Relaxed structures: amorphous SiO2/HfO2 with an oxide layer of 50% Li and 50% Tm

Each slab has the added oxide between SiO2 below and HfO2 above. Learned potentials melted, quenched and relaxed it. DFT then relaxed only its middle, for up to 12 steps.

A slab (Hf24Li4O104Si24Tm4), relaxed in r2SCAN:
160
Lattice="10.5 0 0 0 10.5 0 0 0 29" pbc="T T F"
O 2.177 1.953 5.26
O 4.917 3.121 5.522
O 10.025 1.533 5.678
O 7.594 2.522 5.774
O 1.139 9.95 5.78
O 7.888 10.375 5.907
Si 1.027 1.058 6.038
Si 3.613 2.255 6.033
O 4.228 0.771 6.207
Si 8.544 1.323 6.323
O 7.317 7.693 6.304
Si 6.32 3.353 6.359
O 6.665 4.953 6.367
O 0.892 7.412 6.519
O 9.104 5.886 6.64
O 3.289 8.769 6.658
Si 1.653 8.799 6.827
O 0.946 4.78 6.861
Si 7.544 6.204 6.947
Si 7.343 9.203 6.907
Si 0.102 6.146 7.168
Si 4.272 9.977 7.177
O 3.107 3.1 7.333
O 5.803 9.532 7.299
O 1.308 1.248 7.644
O 6.145 2.661 7.837
Si 2.081 4.221 7.868
O 8.712 1.345 7.967
O 3.034 5.487 8.224
O 8.376 9.32 8.187
O 1.35 9.315 8.369
O 7.179 6.339 8.526
O 3.615 0.023 8.562
O 10.498 6.438 8.748
Si 2.012 0.276 8.755
Si 8.544 0.18 9.091
O 1.472 3.64 9.261
Si 5.709 3.128 9.423
O 4.577 4.299 9.644
Si 3.71 5.688 9.618
O 4.743 6.89 9.59
Si 6.346 6.89 9.797
O 6.575 8.45 9.914
O 9.831 0.133 10.057
O 7.307 0.355 10.081
O 1.823 0.706 10.284
O 5.097 1.885 10.259
Si 0.695 6.443 10.271
O 6.927 3.685 10.365
O 2.411 6.261 10.473
Si 1.091 3.719 10.837
Si 0.386 0.879 11.016
O 0.214 5.062 11.027
Si 6.756 9.608 10.993
O 0.438 7.763 11.079
O 0.161 2.45 11.247
O 6.67 6.122 11.18
Li 2.244 8.108 11.509
O 5.332 10.146 11.591
Si 5.35 1.273 11.746
O 2.447 3.72 11.739
Si 6.621 4.569 11.737
Li 9.648 8.877 11.696
O 7.797 9.057 12.069
O 5.058 4.265 12.288
O 0.334 0.012 12.37
O 6.692 1.612 12.556
O 4.065 1.819 12.668
Si 3.705 3.463 12.728
O 7.617 4.471 12.953
O 2.547 9.221 13.048
Si 1.332 10.198 13.633
O 4.936 7.886 13.678
Tm 7.056 8.161 13.857
Si 3.577 8.51 14.225
O 1.899 1.056 14.295
O 3.346 3.745 14.28
Hf 7.254 1.364 14.507
O 8.762 7.039 14.476
Tm 8.64 4.886 14.74
O 7.332 9.975 14.706
O 0.5 9.458 14.774
O 8.804 2.598 14.937
O 2.601 7.369 14.854
Hf 3.772 1.331 15.035
O 5.543 2.161 14.991
Li 5.348 4.04 15.116
O 3.895 9.865 15.133
O 0.291 5.405 15.53
Tm 10.47 7.591 15.598
Tm 2.554 5.434 15.725
O 6.874 4.903 15.89
Li 1.324 0.054 16.114
O 7.421 1.187 16.829
O 4.289 4.589 16.772
Hf 9.092 2.243 16.906
O 0.21 1.172 16.973
O 3.622 1.584 17.012
O 1.595 6.857 17.32
O 9.017 4.136 17.448
O 9.362 6.999 17.398
O 1.769 4.166 17.475
O 5.483 6.996 17.513
Hf 6.128 5.127 17.656
Hf 0.104 5.28 17.653
O 1.895 9.73 17.911
Hf 3.453 3.306 18.131
O 9.067 9.678 18.141
O 5.434 10.035 18.275
Hf 3.557 0.131 18.648
Hf 7.337 0.164 18.605
Hf 0.252 0.213 18.735
O 5.456 3.302 18.694
O 8.95 1.655 18.942
O 2.091 1.754 19.013
Hf 1.992 7.624 19.141
Hf 9.057 7.823 19.191
Hf 5.441 7.861 19.244
O 7.051 6.022 19.388
O 0.181 6.171 19.483
O 3.589 6.152 19.475
O 7.25 8.742 19.526
O 3.615 8.78 19.547
O 0.306 8.77 19.657
O 3.555 3.542 20.302
O 0.144 3.604 20.304
O 3.944 0.964 20.509
O 7.01 1.012 20.506
O 7.232 3.542 20.517
O 0.209 1.055 20.633
Hf 8.93 2.597 20.824
Hf 5.456 2.666 20.788
Hf 1.808 2.612 20.87
O 1.903 7.03 21.197
O 5.405 7.029 21.191
O 8.917 7.026 21.196
Hf 0.175 5.492 21.395
Hf 3.675 5.495 21.394
Hf 7.179 5.493 21.393
O 1.924 4.506 21.892
O 5.425 4.509 21.891
O 8.923 4.503 21.901
O 1.908 9.6 21.873
O 5.413 9.601 21.862
O 8.908 9.596 21.876
Hf 0.154 0.198 22.421
Hf 3.655 0.201 22.411
Hf 7.156 0.2 22.422
O 1.913 1.536 22.576
O 5.412 1.536 22.578
O 8.915 1.532 22.594
Hf 1.91 7.932 23.002
Hf 5.411 7.937 22.997
Hf 8.914 7.929 23.004
O 0.165 6.678 23.14
O 3.664 6.682 23.134
O 7.165 6.684 23.131
O 0.16 9.118 23.722
O 3.666 9.123 23.714
O 7.154 9.121 23.722

A slab (Hf24Li4O104Si24Tm4), relaxed in r2SCAN:
160
Lattice="10.5 0 0 0 10.5 0 0 0 28" pbc="T T F"
O 7.251 0.693 5.187
O 0.292 7.362 5.218
O 4.544 0.043 5.271
O 1.915 9.595 5.343
O 9.718 9.804 5.303
O 3.735 7.748 5.412
O 0.119 4.393 5.636
O 5.562 2.706 5.661
Si 5.759 1.071 5.824
Si 0.486 8.895 5.787
Si 3.477 9.357 5.793
Si 8.717 0.44 5.919
O 9.642 1.796 5.918
O 4.323 5.068 5.918
Si 0.344 5.976 6.114
Si 3.5 6.407 6.374
Si 5.507 4.121 6.533
Si 10.071 3.192 6.63
O 1.92 6.02 6.592
O 6.832 5.11 6.665
O 9.479 6.137 7.044
O 5.866 0.78 7.421
O 8.721 3.647 7.395
O 0.529 8.757 7.422
O 3.595 9.379 7.422
O 8.28 10.356 7.391
Si 8.234 5.179 7.532
O 0.654 3.058 7.846
O 4.152 6.838 7.801
O 6.113 8.684 7.807
O 5.189 3.599 8.041
Si 6.819 10.139 8.074
Si 4.563 8.34 8.226
O 0.574 0.648 8.418
O 2.974 2.019 8.491
Si 1.377 1.992 8.775
Si 0.458 9.596 8.794
O 7.889 5.712 9.001
Si 4.2 2.909 9.11
O 1.786 9.092 9.581
O 6.846 10.45 9.668
O 4.326 8.496 9.828
O 9.724 9.388 9.838
O 3.531 4.146 9.904
O 5.028 1.896 10.062
O 1.095 2.325 10.334
O 9.988 4.519 10.304
O 2.54 6.616 10.306
Si 2.813 8.218 10.438
Si 6.194 1.002 10.73
Hf 8.519 5.74 10.869
Si 2.95 5.206 10.971
Si 0.475 3.587 11.134
O 8.186 7.721 11.192
O 7.325 2.006 11.325
Si 9.361 8.858 11.371
O 7.045 4.639 11.486
Li 6.37 8.604 11.54
O 1.699 4.481 11.692
O 5.678 0.083 11.942
O 0.193 8.064 11.885
O 2.758 8.696 11.967
O 4.098 5.449 12.093
Si 6.907 3.254 12.271
O 10.2 2.878 12.41
O 8.907 9.928 12.478
O 5.349 3.084 12.704
Li 9.858 1.029 12.877
O 9.373 5.321 12.906
Si 1.465 8.314 12.922
Si 4.558 4.405 13.259
O 5.501 8.541 13.312
Si 9.404 3.807 13.524
O 1.76 6.857 13.535
Si 5.369 10.178 13.531
Li 3.093 1.802 13.645
O 7.854 3.268 13.617
O 3.914 0.151 13.971
O 1.123 9.455 13.988
O 3.277 3.86 14.058
O 5.554 5.249 14.184
O 6.522 0.173 14.581
Tm 0.14 6.18 14.599
Hf 4.818 7.145 14.57
O 9.639 1.212 14.786
Tm 8.716 9.781 14.806
O 10.228 3.944 14.895
O 2.155 1.866 15.275
O 9.362 7.687 15.299
Li 6.643 4.037 15.444
O 3.263 7.866 15.536
Tm 2.486 10.061 15.589
O 6.141 7.425 15.838
O 5.165 2.576 15.935
Hf 3.421 3.401 16.024
Hf 0.273 2.14 16.136
O 4.056 5.393 16.557
Hf 6.128 0.902 16.705
O 0.715 0.315 16.843
O 0.768 5.949 16.806
O 7.823 10.229 16.756
O 4.33 10.466 16.844
O 7.546 5.112 16.889
O 1.887 3.318 17.339
Hf 2.669 6.789 17.308
Tm 9.103 6.781 17.271
Hf 5.907 6.362 17.583
O 9.788 3.161 17.72
O 2.174 8.705 17.704
O 6.999 2.318 17.818
O 4.403 7.564 18.246
O 7.317 7.642 18.213
O 9.799 8.462 18.293
Hf 7.847 3.907 18.533
Hf 0.756 4.457 18.544
Hf 4.096 9.529 18.61
Hf 7.984 9.495 18.622
Hf 0.708 9.876 18.598
O 6.02 10.378 18.838
O 9.48 5.399 19.018
O 2.305 5.7 19
O 9.483 0.332 19.145
O 6.211 5.128 19.093
O 2.555 0.22 19.155
O 0.79 4.197 20.734
O 4.289 4.195 20.732
O 7.786 4.198 20.735
O 0.791 9.448 20.731
O 4.288 9.444 20.733
O 7.787 9.447 20.73
O 0.79 1.474 20.927
O 4.288 1.471 20.927
O 7.788 1.474 20.926
O 0.788 6.723 20.925
O 4.288 6.72 20.927
O 7.788 6.722 20.926
Hf 2.538 0.357 21.218
Hf 6.038 0.357 21.217
Hf 9.538 0.36 21.214
Hf 2.537 5.606 21.215
Hf 6.037 5.606 21.218
Hf 9.537 5.608 21.218
Hf 0.79 2.943 22.318
Hf 4.289 2.942 22.316
Hf 7.788 2.942 22.317
Hf 0.789 8.193 22.314
Hf 4.289 8.19 22.316
Hf 7.788 8.193 22.314
O 2.538 1.793 22.744
O 6.039 1.793 22.743
O 9.538 1.794 22.742
O 2.539 4.234 22.689
O 6.036 4.233 22.69
O 9.538 4.236 22.691
O 2.537 7.042 22.74
O 6.038 7.043 22.743
O 9.538 7.045 22.742
O 2.538 9.483 22.69
O 6.039 9.484 22.689
O 9.537 9.486 22.683

A slab (Hf24Li4O104Si24Tm4), relaxed in r2SCAN:
160
Lattice="10.5 0 0 0 10.5 0 0 0 28" pbc="T T F"
O 6.674 5.241 5.173
O 9.338 4.465 5.314
O 5.724 2.921 5.418
O 8.583 6.984 5.403
O 5.652 0.36 5.547
O 3.814 4.537 5.628
O 0.122 8.522 5.645
O 7.84 9.416 5.641
O 0.932 2.723 5.69
Si 8.158 5.497 5.803
O 5.369 8.294 5.793
O 1.144 0.239 5.888
Si 5.435 4.437 5.872
O 3.397 1.702 5.981
O 3.029 6.829 6.01
Si 9.041 8.372 6.059
Si 5.002 1.686 6.163
Si 6.322 9.556 6.207
Si 0.051 3.935 6.268
Si 1.845 1.586 6.39
O 1.177 5.092 6.49
O 2.973 9.179 6.535
Si 1.333 9.261 6.492
Si 2.759 5.348 6.591
Si 4.019 7.942 6.625
O 5.596 4.886 7.434
O 8.157 5.403 7.431
O 5.412 1.902 7.709
O 9.838 3.473 7.663
O 8.956 8.503 7.681
O 6.14 9.698 7.825
O 1.737 1.59 8.01
O 0.969 8.95 8.048
O 4.577 7.365 8.062
O 3.217 5.222 8.174
Si 8.679 4.283 8.481
Si 4.744 5.787 8.487
O 9.903 0.354 8.743
Si 9.995 9.21 8.694
O 7.448 3.324 8.939
Si 6.245 2.242 9.065
Li 2.807 9.787 9.248
Si 0.65 1.359 9.269
Si 5.954 9.958 9.428
O 9.376 5.266 9.639
O 6.808 0.851 9.659
O 4.449 10.155 9.89
O 5.293 5.724 9.963
O 9.934 8.143 9.957
O 0.237 2.616 10.078
O 5.211 2.889 10.148
O 1.493 0.275 10.231
O 6.694 8.77 10.27
Si 9.493 6.663 10.551
Li 0.218 4.229 10.72
Li 4.153 0.839 11.346
O 8.08 6.823 11.275
Si 4.674 5.989 11.448
O 3.176 6.546 11.388
O 0.182 6.226 11.594
Si 6.942 7.922 11.617
Si 5.527 3.236 11.71
Si 1.375 0.15 11.871
O 7.1 3.679 11.914
O 5.645 7.077 12.141
O 4.658 4.543 12.172
O 1.9 9.149 12.186
O 2.462 1.286 12.398
O 10.452 0.394 12.505
Hf 1.711 7.24 12.458
O 5.185 1.916 12.55
O 7.412 8.846 12.832
Si 7.655 3.253 13.384
O 7.624 1.643 13.588
O 9.175 3.631 13.746
Si 2.426 1.732 14.004
Tm 9.673 1.337 14.152
O 1.875 6.542 14.228
O 1.073 2.543 14.399
Si 7.118 9.209 14.38
O 3.66 2.647 14.521
O 6.497 3.599 14.488
O 5.826 10.188 14.49
Hf 5.604 1.655 14.6
O 2.537 0.273 14.731
Tm 0.212 4.976 14.683
O 9.421 6.593 14.829
O 8.426 10.074 14.93
Li 5.603 5.062 15.139
O 6.956 7.93 15.368
O 4.467 1.364 16.448
O 1.573 4.909 16.379
Hf 8.278 6.718 16.382
O 6.974 1.609 16.452
O 9.527 1.61 16.51
O 9.522 4.702 16.524
O 4.29 5.044 16.522
O 6.995 5.034 16.544
O 4.233 8.48 16.481
Tm 2.798 6.753 16.604
Hf 3.062 10.185 16.552
Tm 2.937 3.207 16.763
O 9.119 8.539 16.905
O 1.588 8.85 16.901
Hf 8.338 10.4 16.927
Hf 8.042 3.327 16.95
O 1.885 1.156 17.257
O 6.649 6.945 18.035
Hf 5.539 1.508 18.128
Hf 0.324 4.996 18.095
Hf 5.551 5.146 18.083
Hf 5.384 8.451 18.12
O 6.702 10.111 18.053
Hf 0.28 1.7 18.189
Hf 0.15 8.302 18.166
O 1.402 6.692 18.25
O 1.406 3.342 18.406
O 6.664 3.292 18.378
O 4.188 3.149 18.539
O 9.389 6.613 18.485
O 4.123 10.268 18.547
O 9.71 10.341 18.545
O 9.32 3.23 18.591
O 4.14 6.753 18.576
O 0.06 1.491 20.238
O 5.309 1.483 20.234
O 0.054 5 20.235
O 5.303 4.986 20.229
O 0.062 8.505 20.246
O 5.31 8.481 20.237
O 2.779 1.489 20.431
O 8.029 1.49 20.434
O 2.774 4.989 20.422
O 8.026 4.995 20.429
O 2.78 8.492 20.434
O 8.032 8.494 20.441
Hf 3.89 3.24 20.711
Hf 9.139 3.245 20.715
Hf 3.894 6.739 20.712
Hf 9.144 6.744 20.725
Hf 3.895 10.24 20.717
Hf 9.148 10.245 20.729
Hf 1.306 1.493 21.823
Hf 6.555 1.488 21.822
Hf 1.306 4.993 21.819
Hf 6.552 4.989 21.817
Hf 1.312 8.494 21.829
Hf 6.557 8.487 21.825
O 2.449 3.244 22.241
O 5.255 3.239 22.188
O 7.697 3.241 22.24
O 0.005 3.252 22.189
O 0.013 6.748 22.199
O 2.456 6.739 22.24
O 5.259 6.732 22.191
O 7.702 6.737 22.25
O 2.455 10.245 22.246
O 5.26 10.236 22.195
O 0.011 10.252 22.21
O 7.701 10.241 22.252

A slab (Hf24Li4O104Si24Tm4), relaxed in r2SCAN:
160
Lattice="10.5 0 0 0 10.5 0 0 0 28" pbc="T T F"
O 9.456 5.36 5.215
O 6.75 5.894 5.236
O 4.896 7.964 5.21
O 4.37 0.25 5.511
O 0.571 7.324 5.511
O 1.628 4.806 5.597
O 2.514 9.02 5.612
O 4.18 5.397 5.669
Si 5.356 6.507 5.83
Si 4.083 9.208 5.935
O 6.089 2.103 5.978
O 3.513 2.834 5.956
Si 8.049 5.33 6.041
Si 0.357 5.767 5.95
O 0.042 10.028 5.965
Si 1.043 8.726 6.171
Si 4.574 1.642 6.329
Si 3.06 4.377 6.27
O 7.927 3.803 6.55
O 8.487 1.21 6.747
Si 7.349 2.369 6.958
Si 9.803 0.37 7.169
O 8.207 6.273 7.362
O 5.62 6.753 7.412
O 4.476 9.098 7.516
O 0.142 5.611 7.571
O 1.114 8.47 7.764
O 4.504 1.344 7.934
O 0.369 1.413 7.874
O 2.906 4.525 7.893
Si 4.758 7.742 8.35
O 9.441 9.755 8.298
O 6.78 2.412 8.494
Si 9.351 6.058 8.476
O 3.315 7.041 8.516
Si 0.017 8.71 8.921
Si 5.62 1.429 9.138
Si 3.305 5.509 9.113
O 9.634 7.412 9.227
O 6.303 10.472 9.348
Si 0.657 1.755 9.489
O 8.912 4.944 9.553
O 1.275 3.21 9.706
Li 6.09 3.949 9.738
O 4.726 5.157 9.728
O 5.445 8.041 9.77
O 1.758 0.718 10.095
O 2.13 5.53 10.258
O 0.72 8.89 10.333
Si 6.245 9.304 10.446
O 5.381 2.15 10.543
O 9.933 1.656 10.621
Li 5.36 6.409 10.826
O 7.707 8.76 10.832
Si 1.467 4.238 10.952
Si 9.002 4.938 11.197
Si 1.467 10.033 11.153
O 0.025 4.526 11.616
O 7.839 3.949 11.675
O 8.887 6.478 11.708
O 2.815 9.459 11.741
O 5.426 9.804 11.742
Si 7.819 7.641 12.036
O 2.475 3.682 12.112
Si 9.883 1.275 12.23
O 6.353 7.003 12.198
O 0.338 10.398 12.317
Tm 6.476 2.519 12.372
O 5.099 4.228 12.742
Si 4.127 9.519 12.702
O 8.362 1.138 12.757
Si 3.574 4.046 13.235
O 0.154 2.195 13.346
O 8.334 8.502 13.318
O 4.186 8.13 13.541
Li 10.256 8.734 13.49
O 4.032 0.154 13.817
Tm 5.424 6.293 13.95
O 3.268 5.504 13.993
O 7.663 6.024 14.345
O 6.252 1.931 14.514
O 3.541 3.099 14.57
Si 0.031 2.733 14.89
Tm 8.083 1.076 15.026
O 8.94 3.184 15.019
O 0.977 3.965 15.195
Hf 8.034 7.847 15.228
O 10.051 7.904 15.289
O 5.887 7.91 15.505
Tm 4.045 9.335 15.482
O 5.935 4.396 15.638
Hf 7.815 4.716 15.845
Hf 2.585 4.956 15.835
O 0.116 1.45 15.943
Hf 4.951 2.576 15.946
O 2.042 9.043 16.085
O 7.99 9.704 16.067
O 4.511 0.73 16.66
O 1.206 6.09 16.888
O 4.154 6.052 16.903
O 7.731 6.556 16.855
Hf 0.634 8.097 16.857
O 7.63 1.487 17.087
O 3.332 3.598 17.08
Hf 5.782 7.357 17.493
O 8.343 4.108 17.747
O 4.313 8.774 17.73
O 10.139 9.613 17.806
Hf 0.603 1.15 17.961
O 0.642 3.068 18.146
O 5.64 3.184 18.096
Hf 8.093 10.134 18.085
O 6.912 8.658 18.42
Hf 4.36 0.029 18.535
Hf 4.331 4.738 18.51
Hf 0.702 4.972 18.596
Li 7.993 5.797 18.644
Hf 7.495 2.643 18.679
O 2.471 0.743 18.847
O 9.304 1.211 19.016
O 5.923 5.95 18.976
O 6.211 0.77 19.077
O 2.556 5.6 19.102
O 9.747 6.163 19.052
O 0.801 4.712 20.68
O 4.308 4.713 20.682
O 7.802 4.709 20.683
O 0.801 9.961 20.679
O 4.311 9.961 20.681
O 7.802 9.96 20.684
O 0.8 1.985 20.872
O 4.303 1.987 20.874
O 7.8 1.985 20.88
O 0.803 7.236 20.872
O 4.305 7.237 20.875
O 7.803 7.235 20.877
Hf 2.553 0.873 21.163
Hf 6.052 0.869 21.169
Hf 9.55 0.87 21.166
Hf 2.554 6.122 21.163
Hf 6.054 6.12 21.167
Hf 9.552 6.121 21.165
Hf 0.802 3.456 22.262
Hf 4.303 3.456 22.264
Hf 7.802 3.455 22.267
Hf 0.804 8.706 22.262
Hf 4.306 8.706 22.264
Hf 7.805 8.705 22.267
O 2.552 4.748 22.633
O 6.052 4.746 22.641
O 9.551 4.748 22.638
O 2.554 9.999 22.632
O 6.053 9.996 22.642
O 9.553 9.998 22.639
O 2.551 2.308 22.688
O 6.05 2.305 22.694
O 9.553 2.308 22.691
O 2.554 7.558 22.689
O 6.054 7.555 22.693
O 9.556 7.558 22.69

A slab (Hf24Li4O104Si24Tm4), relaxed in r2SCAN:
160
Lattice="10.5 0 0 0 10.5 0 0 0 28" pbc="T T F"
O 3.771 7.743 5.144
O 9.585 5.311 5.248
O 9.933 0.17 5.423
O 9.465 2.635 5.371
O 1.26 6.575 5.421
O 5.697 9.625 5.425
O 1.648 9.165 5.522
O 7.476 1.032 5.785
Si 2.315 7.725 5.841
O 9.752 8.157 5.801
O 6.062 6.858 5.916
Si 5.131 8.196 5.931
Si 10.224 6.617 5.986
Si 9.016 1.282 6.139
O 4.958 1.707 6.122
Si 0.182 9.459 6.138
Si 6.038 0.501 6.248
Si 9.757 3.975 6.176
O 5.662 4.224 6.49
O 0.708 3.971 6.893
Si 4.71 3.021 7.06
O 3.136 3.356 7.088
Si 5.891 5.716 7.09
O 8.655 4.036 7.365
O 2.402 7.455 7.451
O 4.741 8.423 7.502
O 9.818 6.382 7.558
O 0.458 9.829 7.714
O 6.136 0.165 7.808
O 9.345 1.273 7.759
Si 1.774 3.389 7.958
O 4.539 5.926 7.981
O 7.151 5.95 8.079
Si 8.667 5.42 8.198
Si 3.788 7.325 8.258
O 1.317 1.88 8.389
Si 0.189 0.711 8.548
O 5.104 2.772 8.604
O 1.718 4.358 9.282
Si 5.605 10.426 9.303
O 4.059 10.476 9.42
O 8.947 5.098 9.748
Li 6.51 7.267 9.838
O 3.807 7.509 9.859
O 6.479 1.145 9.996
O 0.041 0.474 10.127
Si 5.724 2.56 10.066
O 6.27 9.142 10.212
O 6.729 3.797 10.281
O 8.949 2.464 10.421
Li 2.861 9.867 10.501
Si 8.294 3.92 10.717
Si 1.862 4.986 10.79
O 3.493 5.116 10.985
O 1.376 6.601 10.968
Si 9.318 1.024 11.065
O 8.381 10.224 11.11
Si 4.197 6.555 11.169
O 4.735 2.364 11.345
O 5.763 6.418 11.384
Si 6.98 9.643 11.646
O 1.182 4.239 12.016
O 1.562 9.154 11.992
O 3.598 0.058 12.227
O 8.387 4.467 12.192
Si 1.77 7.537 12.254
O 6.118 0.264 12.448
O 3.438 7.319 12.439
Si 4.775 1.19 12.493
O 9.545 1.325 12.617
O 7.226 8.414 12.68
Tm 7.152 6.013 13.042
Si 2.255 10.264 13.069
O 1.518 1.199 13.225
O 1.05 7.102 13.621
Si 0.038 1.469 13.864
O 4.484 1.843 13.895
Tm 0.666 4.917 13.94
O 6.459 4.209 14.25
Li 4.321 7.681 14.331
O 9.118 5.454 14.42
O 10.184 2.921 14.53
O 2.323 9.448 14.45
O 9.269 8.341 14.573
O 6.125 7.025 14.714
O 10.321 0.287 14.932
Hf 7.377 8.644 14.852
Tm 4.481 3.594 14.979
Hf 8.234 3.874 15.069
O 2.588 4.936 15.121
Hf 0.529 8.71 15.232
O 6.809 10.43 15.382
O 1.363 7.303 16.559
O 4.858 2.29 16.713
O 8.111 2.391 16.658
O 4.732 4.888 16.745
O 7.755 4.913 16.694
O 7.596 7.799 16.728
O 4.424 7.414 16.846
Hf 2.917 5.976 16.851
Tm 9.853 0.988 16.995
O 1.167 2.061 16.996
Hf 6.462 0.972 17.066
O 0.072 9.447 17.097
Hf 6.271 6.207 17.162
Li 2.674 0.988 17.584
O 8.131 10.475 17.934
O 5.512 10.04 17.965
O 9.946 4.514 18.228
O 2.65 4.56 18.177
O 2.629 9.682 18.231
Hf 4.619 3.437 18.425
Hf 8.155 3.665 18.427
Hf 1.117 8.336 18.408
Hf 1.034 3.307 18.483
Hf 4.311 8.649 18.485
Hf 8.049 8.623 18.478
O 6.317 4.769 18.704
O 9.756 2.079 18.948
O 6.346 2.179 18.867
O 2.756 7.159 18.899
O 6.291 7.476 18.894
O 9.743 7.627 18.946
O 2.963 2.193 18.993
O 1.045 3.308 20.576
O 4.551 3.307 20.57
O 8.049 3.308 20.573
O 1.05 8.558 20.586
O 4.552 8.559 20.586
O 8.054 8.562 20.587
O 1.05 0.781 20.773
O 4.55 0.779 20.773
O 8.05 0.78 20.78
O 1.052 6.032 20.774
O 4.551 6.033 20.769
O 8.051 6.035 20.775
Hf 2.8 1.897 21.056
Hf 6.3 1.895 21.058
Hf 9.799 1.898 21.062
Hf 2.802 7.15 21.067
Hf 6.301 7.15 21.066
Hf 9.801 7.151 21.068
Hf 1.05 4.561 22.16
Hf 4.55 4.56 22.155
Hf 8.048 4.559 22.158
Hf 1.05 9.815 22.169
Hf 4.55 9.814 22.17
Hf 8.05 9.812 22.173
O 2.801 3.268 22.525
O 6.299 3.266 22.527
O 9.796 3.268 22.533
O 2.8 8.52 22.54
O 6.302 8.518 22.542
O 9.803 8.52 22.543
O 2.8 0.464 22.591
O 6.297 0.461 22.594
O 9.801 0.463 22.595
O 2.802 5.708 22.588
O 6.298 5.707 22.587
O 9.8 5.708 22.588

A slab (Hf24Li4O104Si24Tm4), relaxed in r2SCAN:
160
Lattice="10.5 0 0 0 10.5 0 0 0 28" pbc="T T F"
O 0.125 0.099 5.065
O 0.422 7.996 5.122
O 2.744 9.601 5.272
O 8.546 9.056 5.368
O 8.246 1.367 5.489
Si 1.164 9.407 5.53
O 8.871 6.288 5.632
O 7.656 3.997 5.673
Si 9.131 0.048 5.771
Si 9.46 7.758 5.852
O 4.395 0.877 6.221
O 6.388 6.367 6.209
O 4.925 8.612 6.286
Si 7.702 5.45 6.408
Si 7.792 2.586 6.479
Si 3.871 9.848 6.456
O 3.899 6.18 6.929
O 3.931 3.467 7.033
Si 5.206 7.167 6.969
O 6.352 2.299 7.132
O 1.158 9.436 7.142
Si 4.771 2.083 7.265
O 9.299 10.493 7.401
O 9.624 7.905 7.488
O 8.867 2.793 7.69
Si 3.706 4.853 7.865
Si 10.282 9.322 7.948
O 7.91 5.144 8.013
O 3.472 9.816 8.044
O 5.641 7.363 8.534
O 2.251 5.004 8.563
O 4.45 1.598 8.778
Si 8.786 3.986 8.801
O 10.26 4.55 9.018
O 4.798 4.938 9.082
Si 3.482 0.398 9.293
Li 7.644 6.744 9.27
O 0.038 9 9.547
Si 1.14 4.99 9.716
O 2.18 1.22 9.849
Si 5.111 6.405 9.779
O 7.931 3.685 10.079
O 3.751 7.204 10.118
O 0.895 6.463 10.348
O 4.073 9.965 10.469
O 6.447 6.214 10.631
O 1.658 3.823 10.721
Si 0.556 8.023 10.833
Si 3.561 8.525 11.034
Si 1.687 2.224 11.069
O 1.991 8.659 11.314
O 0.164 1.818 11.413
Tm 6.385 4.198 11.411
O 8.115 1.805 12.003
O 4.421 5.017 11.95
O 6.784 9.742 12.024
O 10.107 7.91 12.101
O 4.572 8.206 12.249
O 2.674 2.045 12.329
Si 9.603 2.527 12.428
O 9.683 4.121 12.537
Si 7.712 0.398 12.734
Li 0.593 5.523 12.922
Si 5.961 8.642 12.913
O 7.11 4.716 13.274
O 6.975 7.421 13.278
O 9.047 10.276 13.372
Si 3.885 5.074 13.47
Si 3.175 2.242 13.874
O 2.43 5.603 13.929
O 6.728 0.896 13.963
O 9.843 2.165 14.003
O 4.154 3.529 13.986
Si 6.579 6.005 14.063
O 4.088 0.928 14.173
Tm 9.531 8.111 14.213
O 4.969 6.054 14.338
O 5.424 9.202 14.356
O 10.234 6.097 14.6
Si 5.43 0.298 14.762
Tm 9.078 4.284 14.781
O 1.996 2.37 14.926
Hf 8.987 0.849 15.299
O 7.454 5.979 15.391
O 7.881 2.536 15.535
Li 4.484 7.697 15.455
O 8.175 9.466 15.487
O 0.652 8.474 15.636
Tm 1.433 6.016 15.945
O 5.593 0.351 16.353
O 0.269 4.046 16.445
O 0.094 0.795 16.579
O 3.012 7.862 16.811
Hf 1.756 2.649 16.897
O 2.854 4.355 16.932
O 5.758 7.716 16.896
O 2.765 0.712 16.964
Hf 1.716 9.462 16.994
O 5.768 4.282 17.163
O 8.353 4.421 17.182
O 8.328 7.658 17.229
Hf 7.091 9.298 17.173
O 8.051 0.769 17.316
Hf 7.117 2.753 17.347
Hf 7.005 6.024 17.453
O 0.329 6.181 18.042
Hf 4.2 0.706 18.431
Hf 9.881 4.357 18.437
O 0.318 9.435 18.443
Hf 9.723 0.813 18.51
Hf 4.178 4.435 18.478
Hf 4.318 7.771 18.486
O 5.71 1.991 18.554
O 0.403 2.525 18.552
Hf 9.692 7.711 18.624
O 5.565 9.629 18.642
O 5.553 6.114 18.837
O 3.139 2.563 18.875
O 3.006 9.467 18.943
O 8.398 2.559 19.008
O 3.094 6.087 19.022
O 8.292 9.546 19.026
Li 6.804 0.569 19.1
O 8.416 5.999 19.087
O 4.283 0.775 20.648
O 4.282 7.775 20.65
O 9.535 0.777 20.659
O 4.283 4.282 20.653
O 9.534 4.279 20.66
O 9.535 7.774 20.66
O 1.756 0.775 20.846
O 7.008 0.776 20.849
O 1.753 4.279 20.84
O 7.008 4.277 20.85
O 1.753 7.773 20.846
O 7.007 7.777 20.852
Hf 2.872 2.528 21.127
Hf 8.125 2.526 21.14
Hf 2.873 6.027 21.132
Hf 8.125 6.029 21.143
Hf 2.871 9.524 21.13
Hf 8.123 9.527 21.142
Hf 0.29 0.775 22.241
Hf 5.533 0.775 22.234
Hf 0.291 4.276 22.241
Hf 5.537 4.277 22.237
Hf 0.288 7.774 22.244
Hf 5.532 7.776 22.238
O 4.24 2.527 22.602
O 9.495 2.526 22.614
O 4.239 6.035 22.611
O 9.492 6.032 22.62
O 4.24 9.528 22.603
O 9.496 9.528 22.613
O 1.438 2.529 22.657
O 6.681 2.526 22.661
O 1.437 6.022 22.664
O 6.681 6.025 22.665
O 1.438 9.523 22.663
O 6.682 9.527 22.665
